Relaxed surfaces of MgCu5Cd4 (P4/mmm)

Miller indices refer to the conventional cell with roughly a = 3.1 Å, c = 15.7 Å. A slab's termination, or an adsorbate's site, needn't be the most stable one. Unless it was free, the lattice is the bulk crystal's, which may come from another functional.

A (110) slab (20 Cd, 25 Cu and 5 Mg atoms), relaxed in r2SCAN:
50
Lattice="4.475 0 0 0 15.5348 0 0 0 23.33" pbc="T T F"
Mg 2.238 0 7.002
Cd 2.238 3.12 7.018
Cd 2.238 6.203 7.028
Cd 2.238 9.332 7.028
Cd 2.238 12.415 7.018
Cu 0 1.635 7.332
Cu 0 7.767 7.333
Cu 0 13.9 7.332
Cu 0 4.611 7.363
Cu 0 10.924 7.363
Cu 2.238 1.486 9.292
Cu 2.238 7.767 9.347
Cu 2.238 14.049 9.292
Mg 0 0 9.378
Cu 2.238 4.648 9.36
Cu 2.238 10.887 9.36
Cd 0 6.206 9.477
Cd 0 9.329 9.477
Cd 0 3.062 9.551
Cd 0 12.473 9.551
Mg 2.238 0 11.665
Cu 0 1.383 11.665
Cd 2.238 3.034 11.665
Cu 0 4.682 11.665
Cd 2.238 6.202 11.665
Cu 0 7.767 11.665
Cd 2.238 9.333 11.665
Cu 0 10.853 11.665
Cd 2.238 12.501 11.665
Cu 0 14.152 11.665
Cd 0 3.062 13.779
Cd 0 12.473 13.779
Cd 0 6.206 13.853
Cd 0 9.329 13.853
Mg 0 0 13.952
Cu 2.238 1.486 14.038
Cu 2.238 4.648 13.97
Cu 2.238 7.767 13.983
Cu 2.238 10.887 13.97
Cu 2.238 14.049 14.038
Cu 0 1.635 15.998
Cu 0 4.611 15.967
Cu 0 7.767 15.997
Cu 0 10.924 15.967
Cu 0 13.9 15.998
Mg 2.238 0 16.328
Cd 2.238 3.12 16.312
Cd 2.238 6.203 16.302
Cd 2.238 9.332 16.302
Cd 2.238 12.415 16.312

A (105) slab (20 Cd, 25 Cu and 5 Mg atoms), relaxed in r2SCAN:
50
Lattice="3.1643 0 0 0 22.1732 0 0 0 23.3431" pbc="T T F"
Cd 0 2.298 7.057
Cd 0 6.721 7.051
Cd 0 11.147 7.136
Cd 0 15.548 7.137
Mg 0 19.996 7.057
Cu 1.582 0.102 7.407
Cu 1.582 4.528 7.384
Cu 1.582 8.938 7.378
Cu 1.582 17.775 7.364
Cu 1.582 13.353 7.503
Cu 1.582 19.81 9.244
Cu 1.582 2.078 9.366
Cu 1.582 6.535 9.354
Cu 1.582 10.981 9.447
Cu 1.582 15.447 9.433
Mg 0 17.643 9.419
Cd 0 4.315 9.508
Cd 0 8.773 9.507
Cd 0 22.033 9.507
Cd 0 13.212 9.636
Cu 1.582 17.565 11.521
Cd 0 19.795 11.576
Cd 0 2.083 11.674
Cu 1.582 4.313 11.672
Cd 0 6.543 11.669
Cu 1.582 8.775 11.658
Mg 0 15.4 11.672
Cu 1.582 22.024 11.685
Cd 0 11.005 11.767
Cu 1.582 13.234 11.822
Cd 0 17.587 13.707
Cd 0 4.311 13.835
Cd 0 8.766 13.836
Cd 0 22.026 13.836
Mg 0 13.156 13.924
Cu 1.582 15.352 13.91
Cu 1.582 19.818 13.897
Cu 1.582 2.091 13.989
Cu 1.582 6.548 13.977
Cu 1.582 10.989 14.1
Cu 1.582 17.446 15.84
Cu 1.582 8.524 15.936
Cu 1.582 4.098 15.959
Cu 1.582 13.024 15.979
Cu 1.582 21.861 15.965
Cd 0 15.251 16.206
Cd 0 19.652 16.208
Cd 0 1.905 16.293
Cd 0 6.328 16.286
Mg 0 10.803 16.286

A (111) slab (40 Cd, 50 Cu and 10 Mg atoms), relaxed in r2SCAN with the first 38 atoms held:
100
Lattice="8.95 0 0 2.2375 15.6951 0 0 0 25.4533" pbc="T T F"
Cd 2.238 12.031 10.748
Cd 6.713 12.031 10.748
Cu 4.475 13.586 10.971
Cu 8.95 13.586 10.971
Mg 2.238 15.057 11.183
Mg 6.713 15.057 11.183
Cu 2.238 0.834 11.395
Cu 6.713 0.834 11.395
Cd 4.475 2.388 11.619
Cd 8.95 2.388 11.619
Cu 2.238 3.949 11.844
Cu 6.713 3.949 11.844
Cd 4.475 5.496 12.067
Cd 8.95 5.496 12.067
Cu 2.238 7.05 12.291
Cu 6.713 7.05 12.291
Cd 4.475 8.604 12.515
Cd 8.95 8.604 12.515
Cu 2.238 10.151 12.737
Cu 6.713 10.151 12.737
Cd 4.475 11.712 12.962
Cd 8.95 11.712 12.962
Cu 2.238 13.267 13.186
Cu 6.713 13.267 13.186
Mg 4.475 14.738 13.398
Mg 8.95 14.738 13.398
Cu 4.475 0.515 13.61
Cu 8.95 0.515 13.61
Cd 2.238 2.069 13.834
Cd 6.713 2.069 13.834
Cu 4.475 3.63 14.059
Cu 8.95 3.63 14.059
Cd 2.238 5.177 14.282
Cd 6.713 5.177 14.282
Cu 4.475 6.731 14.505
Cu 8.95 6.731 14.505
Cd 2.238 8.285 14.729
Cd 6.713 8.285 14.729
Cd 9.452 6.333 7.323
Cd 9.252 3.248 7.394
Cu 2.63 4.715 7.645
Cd 4.772 6.278 7.556
Cu 7.191 4.982 7.713
Cd 4.904 9.334 7.842
Cd 9.183 9.294 7.938
Cu 7.106 7.561 7.982
Cu 2.625 7.861 8.031
Cu 2.562 10.609 8.436
Cu 7.028 10.887 8.413
Cd 4.659 12.323 8.419
Cd 9.262 12.356 8.358
Cu 6.938 13.806 8.833
Mg 4.686 15.35 8.821
Mg 9.097 15.354 8.816
Cu 2.461 13.93 8.86
Cu 0.171 1.049 9.167
Cd 6.852 2.663 9.23
Cu 4.667 1.122 9.279
Cd 2.373 2.615 9.323
Cu 4.557 4.083 9.28
Cu 8.881 4.476 9.701
Cd 2.341 5.828 9.934
Cu 8.879 7.21 9.944
Cd 6.516 5.84 10.006
Cu 4.397 7.612 10.03
Cd 6.768 8.932 10.298
Cd 2.09 8.905 10.395
Cu 4.414 10.381 10.461
Cu 8.909 10.547 10.476
Cu 4.496 9.71 15.011
Cu 8.986 9.885 15.003
Cd 2.358 11.383 15.058
Cd 6.611 11.357 15.178
Cu 8.969 12.656 15.497
Mg 6.845 14.392 15.488
Cu 4.488 13.073 15.56
Mg 2.077 14.39 15.589
Cu 4.467 15.687 15.791
Cu 6.616 0.412 16.127
Cd 8.788 1.93 16.117
Cd 4.306 1.825 16.213
Cu 6.459 3.378 16.179
Cu 2.013 3.506 16.323
Cu 1.943 6.354 16.622
Cd 4.278 4.891 16.679
Cd 8.651 4.91 16.681
Cu 6.405 6.514 16.653
Cu 1.879 9.651 17.036
Cd 8.723 7.941 17.091
Cu 6.347 9.335 17.08
Cd 4.091 7.904 17.161
Cu 1.828 12.33 17.426
Cd 4.23 10.968 17.523
Cu 6.318 12.727 17.49
Cd 8.469 10.913 17.622
Cu 6.222 15.234 17.737
Cu 10.8 15.596 17.784
Mg 8.686 13.997 17.889
Cd 1.947 1.328 18.046
Mg 3.941 13.929 18.105

A (210) slab (32 Cd, 40 Cu and 8 Mg atoms), relaxed in r2SCAN with the first 30 atoms held:
80
Lattice="7.0756 0 0 0 15.5348 0 0 0 24.9934" pbc="T T F"
Cu 3.538 1.487 10.728
Cu 3.538 4.635 10.728
Cu 3.538 7.767 10.728
Cu 3.538 10.9 10.728
Cu 3.538 14.048 10.728
Mg 5.66 0 11.435
Cd 5.66 3.057 11.435
Cd 5.66 6.197 11.435
Cd 5.66 9.338 11.435
Cd 5.66 12.477 11.435
Cu 0.708 1.487 12.143
Cu 0.708 4.635 12.143
Cu 0.708 7.767 12.143
Cu 0.708 10.9 12.143
Cu 0.708 14.048 12.143
Mg 2.83 0 12.85
Cd 2.83 3.057 12.85
Cd 2.83 6.197 12.85
Cd 2.83 9.338 12.85
Cd 2.83 12.477 12.85
Cu 4.953 1.487 13.558
Cu 4.953 4.635 13.558
Cu 4.953 7.767 13.558
Cu 4.953 10.9 13.558
Cu 4.953 14.048 13.558
Mg 0 0 14.266
Cd 0 3.057 14.266
Cd 0 6.197 14.266
Cd 0 9.338 14.266
Cd 0 12.477 14.266
Mg 0.319 15.532 7.205
Cd 0.11 3.131 7.263
Cd 0.212 6.203 7.252
Cd 0.235 9.318 7.265
Cd 0.115 12.423 7.279
Cu 2.166 1.667 8.07
Cu 2.203 4.592 8.089
Cu 2.217 7.742 8.086
Cu 2.205 10.968 8.112
Cu 2.18 13.867 8.076
Cd 4.319 6.189 8.431
Cd 4.305 9.34 8.442
Mg 4.221 0.004 8.478
Cd 4.36 3.079 8.479
Cd 4.374 12.459 8.472
Cu 6.371 1.411 9.247
Cu 6.353 4.689 9.336
Cu 6.338 7.769 9.309
Cu 6.357 10.834 9.327
Cu 6.358 14.136 9.253
Mg 1.437 0.001 10.04
Cd 1.377 3.069 10.132
Cd 1.419 6.198 10.104
Cd 1.425 9.327 10.104
Cd 1.367 12.474 10.141
Cu 2.066 10.883 14.93
Cu 2.149 4.808 15.021
Cu 2.161 7.696 14.999
Cu 2.142 14.103 15.077
Cu 2.034 1.31 15.155
Mg 4.352 15.484 15.551
Cd 4.037 3.024 15.711
Cd 4.528 6.253 15.705
Cd 4.138 12.343 15.722
Cd 4.164 9.389 15.859
Cu 6.405 10.856 16.335
Cu 6.232 1.69 16.39
Cu 6.185 4.321 16.403
Cu 6.367 8.071 16.421
Cu 1.397 12.45 16.734
Cd 1.263 3.018 17.245
Cd 1.398 9.528 17.169
Cu 2.948 7.434 17.349
Mg 0.9 15.35 17.266
Cu 3.078 4.929 17.363
Cd 0.723 6.108 17.393
Cu 3.259 14.166 17.448
Cu 3.183 1.159 17.477
Cd 6.076 13.108 17.712
Cu 5.282 0.036 17.909
